Relaxed surfaces of La4As3 (I-43d)

Miller indices refer to the conventional cell with roughly a = 9.3 Å. A slab's termination, or an adsorbate's site, needn't be the most stable one. Unless it was free, the lattice is the bulk crystal's, which may come from another functional.

A (310) slab (24 As and 32 La atoms), relaxed in r2SCAN with the first 25 atoms held:
56
Lattice="9.2248 0 0 -4.6124 14.5857 0 0 0 26.9715" pbc="T T F"
As -2.306 7.658 11.831
As 0 11.304 11.831
La 0.62 2.133 11.859
La 3.992 6.901 12.141
La 1.686 14.193 12.141
As 1.153 5.105 12.196
La 3.992 3.309 12.251
La -2.926 10.602 12.251
La 0.62 8.077 12.533
As 6.919 2.553 12.56
As 4.612 13.492 12.56
La -1.686 13.801 13.317
As 3.459 9.481 13.654
La 7.539 5.16 13.991
As 2.306 1.823 14.748
As 4.612 5.47 14.748
La 0.62 10.884 14.776
La 8.605 1.066 15.058
La 6.298 8.359 15.058
As 1.153 13.856 15.113
La 1.686 4.768 15.168
La 3.992 12.061 15.168
La 5.233 2.243 15.45
As 0 7.658 15.478
As -2.306 11.304 15.478
As -1.275 6.74 8.075
La 2.806 2.397 8.421
La 5.27 7.88 8.787
As -0.041 2.588 8.921
As 2.189 13.396 9.11
La 1.486 5.542 9.24
As -3.209 10.896 9.236
La -0.685 12.809 9.317
La 6.337 1.728 9.36
La -0.514 9.138 9.403
As 4.493 4.712 9.52
La -4.171 13.891 9.567
As 2.401 8.288 9.808
La 7.424 5.06 10.387
As 3.414 0.764 10.755
La 2.932 10.959 10.861
La 2.932 8.027 16.47
As 8.029 3.634 16.554
La -1.709 13.926 16.807
As 2.326 10.695 17.586
La 5.094 5.045 17.743
La -0.594 9.866 17.824
As 4.663 14.221 17.82
La 1.757 2.613 17.931
La -0.615 6.184 18.019
La 1.679 13.582 17.968
As 6.05 8.011 18.075
As 2.24 5.542 18.182
La 5.216 10.955 18.195
As 4.551 1.666 18.405
La 7.45 1.914 18.822
